Relaxed surfaces of ZrTi2C2 (R-3m)

Miller indices refer to the conventional cell with roughly a = 3.2 Å, c = 23.0 Å. A slab's termination, or an adsorbate's site, needn't be the most stable one. Unless it was free, the lattice is the bulk crystal's, which may come from another functional.

A (0001) slab with Cl added as an adsorbate (6 C, 1 Cl, 6 Ti and 3 Zr atoms), relaxed in r2SCAN with the first 9 atoms held:
16
Lattice="0 5.5142 0 -4.7754 2.7571 0 0 0 19.9965" pbc="T T F"
Ti 0 0 6.313
Ti -1.592 2.757 6.313
Ti -3.184 5.514 6.313
C -1.592 0.919 7.236
C -3.184 3.676 7.236
C 0 3.676 7.236
Zr -3.184 1.838 8.748
Zr 0 1.838 8.748
Zr -1.592 4.595 8.748
C -4.768 2.753 10.242
C -1.599 2.753 10.242
C -3.184 5.523 10.242
Ti -1.62 0.935 11.195
Ti -3.184 3.643 11.196
Ti -4.747 6.449 11.195
Cl -3.184 7.351 13.011

A (0001) slab with Cl added as an adsorbate (6 C, 1 Cl, 6 Ti and 3 Zr atoms), relaxed in r2SCAN with the first 9 atoms held:
16
Lattice="0 5.5142 0 -4.7754 2.7571 0 0 0 19.9965" pbc="T T F"
Ti 0 0 6.313
Ti -1.592 2.757 6.313
Ti -3.184 5.514 6.313
C -1.592 0.919 7.236
C -3.184 3.676 7.236
C 0 3.676 7.236
Zr -3.184 1.838 8.748
Zr 0 1.838 8.748
Zr -1.592 4.595 8.748
C 0 0 10.119
C -1.592 2.757 10.314
C -3.184 5.514 10.314
Ti -1.535 0.886 11.181
Ti -3.241 3.643 11.181
Ti 0 3.742 11.181
Cl 0 0 13.062

A (0001) slab with S added as an adsorbate (6 C, 1 S, 6 Ti and 3 Zr atoms), relaxed in r2SCAN with the first 9 atoms held:
16
Lattice="0 5.5142 0 -4.7754 2.7571 0 0 0 19.9965" pbc="T T F"
Ti 0 0 6.313
Ti -1.592 2.757 6.313
Ti -3.184 5.514 6.313
C -1.592 0.919 7.236
C -3.184 3.676 7.236
C 0 3.676 7.236
Zr -3.184 1.838 8.748
Zr 0 1.838 8.748
Zr -1.592 4.595 8.748
C -4.768 2.753 10.231
C -1.599 2.753 10.231
C -3.184 5.523 10.231
Ti -1.666 0.962 11.21
Ti -3.184 3.59 11.21
Ti -4.701 6.476 11.21
S -3.184 7.352 12.928

A (0001) slab with S added as an adsorbate (6 C, 1 S, 6 Ti and 3 Zr atoms), relaxed in r2SCAN with the first 9 atoms held:
16
Lattice="0 5.5142 0 -4.7754 2.7571 0 0 0 19.9965" pbc="T T F"
Ti 0 0 6.313
Ti -1.592 2.757 6.313
Ti -3.184 5.514 6.313
C -1.592 0.919 7.236
C -3.184 3.676 7.236
C 0 3.676 7.236
Zr -3.184 1.838 8.748
Zr 0 1.838 8.748
Zr -1.592 4.595 8.748
C 0 0 10.07
C -1.592 2.757 10.334
C -3.184 5.514 10.334
Ti -1.503 0.868 11.191
Ti -3.273 3.625 11.191
Ti 0 3.779 11.191
S 0 0 12.961

A (0001) slab (2 C, 2 Ti and 1 Zr atoms), relaxed in RPBE:
5
Lattice="3.2085 0 0 -1.6042 2.7786 0 0 0 20.0119" pbc="T T F"
Ti 0 0 7.558
C 1.604 0.926 8.492
Zr 0 1.852 10.006
C 0 0 11.52
Ti 1.604 0.926 12.454

A (0001) slab with H added as an adsorbate (6 C, 1 H, 6 Ti and 3 Zr atoms), relaxed in RPBE with the first 9 atoms held:
16
Lattice="0 5.5572 0 -4.8127 2.7786 0 0 0 20.0119" pbc="T T F"
Ti 0 0 6.308
Ti -1.604 2.779 6.308
Ti -3.208 5.557 6.308
C -1.604 0.926 7.242
C -3.208 3.705 7.242
C 0 3.705 7.242
Zr -3.208 1.852 8.756
Zr 0 1.852 8.756
Zr -1.604 4.631 8.756
C -4.807 2.782 10.247
C -1.604 2.772 10.247
C -3.214 5.56 10.247
Ti -3.154 3.736 11.211
Ti -0.054 3.736 11.211
Ti -1.604 6.421 11.211
H -1.604 4.631 12.252

A (0001) slab with H added as an adsorbate (6 C, 1 H, 6 Ti and 3 Zr atoms), relaxed in RPBE with the first 9 atoms held:
16
Lattice="0 5.5572 0 -4.8127 2.7786 0 0 0 20.0119" pbc="T T F"
Ti 0 0 6.308
Ti -1.604 2.779 6.308
Ti -3.208 5.557 6.308
C -1.604 0.926 7.242
C -3.208 3.705 7.242
C 0 3.705 7.242
Zr -3.208 1.852 8.756
Zr 0 1.852 8.756
Zr -1.604 4.631 8.756
C 0 0 10.101
C -1.604 2.779 10.327
C -3.208 5.557 10.327
Ti -1.522 0.879 11.219
Ti -3.29 3.658 11.219
Ti 0 3.799 11.219
H 0 0 12.436

A (0001) slab with Cl added as an adsorbate (6 C, 1 Cl, 6 Ti and 3 Zr atoms), relaxed in RPBE with the first 9 atoms held:
16
Lattice="0 5.5572 0 -4.8127 2.7786 0 0 0 20.0119" pbc="T T F"
Ti 0 0 6.308
Ti -1.604 2.779 6.308
Ti -3.208 5.557 6.308
C -1.604 0.926 7.242
C -3.208 3.705 7.242
C 0 3.705 7.242
Zr -3.208 1.852 8.756
Zr 0 1.852 8.756
Zr -1.604 4.631 8.756
C -4.808 2.776 10.249
C -1.609 2.776 10.249
C -3.209 5.563 10.249
Ti -1.635 0.944 11.208
Ti -3.209 3.671 11.208
Ti -4.783 6.501 11.208
Cl -3.209 1.853 13.078

A (0001) slab with Cl added as an adsorbate (6 C, 1 Cl, 6 Ti and 3 Zr atoms), relaxed in RPBE with the first 9 atoms held:
16
Lattice="0 5.5572 0 -4.8127 2.7786 0 0 0 20.0119" pbc="T T F"
Ti 0 0 6.308
Ti -1.604 2.779 6.308
Ti -3.208 5.557 6.308
C -1.604 0.926 7.242
C -3.208 3.705 7.242
C 0 3.705 7.242
Zr -3.208 1.852 8.756
Zr 0 1.852 8.756
Zr -1.604 4.631 8.756
C 0 0 10.132
C -1.604 2.779 10.318
C -3.208 5.557 10.318
Ti -1.548 0.894 11.2
Ti -3.265 3.672 11.2
Ti 0 3.77 11.2
Cl 0 0 13.124

A (0001) slab with S added as an adsorbate (6 C, 1 S, 6 Ti and 3 Zr atoms), relaxed in RPBE with the first 9 atoms held:
16
Lattice="0 5.5572 0 -4.8127 2.7786 0 0 0 20.0119" pbc="T T F"
Ti 0 0 6.308
Ti -1.604 2.779 6.308
Ti -3.208 5.557 6.308
C -1.604 0.926 7.242
C -3.208 3.705 7.242
C 0 3.705 7.242
Zr -3.208 1.852 8.756
Zr 0 1.852 8.756
Zr -1.604 4.631 8.756
C -4.808 2.776 10.239
C -1.609 2.776 10.239
C -3.208 5.562 10.239
Ti -1.683 0.972 11.226
Ti -3.208 3.614 11.227
Ti -4.734 6.529 11.227
S -3.208 1.852 12.969

A (0001) slab with S added as an adsorbate (6 C, 1 S, 6 Ti and 3 Zr atoms), relaxed in RPBE with the first 9 atoms held:
16
Lattice="0 5.5572 0 -4.8127 2.7786 0 0 0 20.0119" pbc="T T F"
Ti 0 0 6.308
Ti -1.604 2.779 6.308
Ti -3.208 5.557 6.308
C -1.604 0.926 7.242
C -3.208 3.705 7.242
C 0 3.705 7.242
Zr -3.208 1.852 8.756
Zr 0 1.852 8.756
Zr -1.604 4.631 8.756
C 0 0 10.08
C -1.604 2.779 10.335
C -3.208 5.557 10.335
Ti -1.515 0.875 11.209
Ti -3.297 3.654 11.209
Ti 0 3.807 11.209
S 0 0 12.995
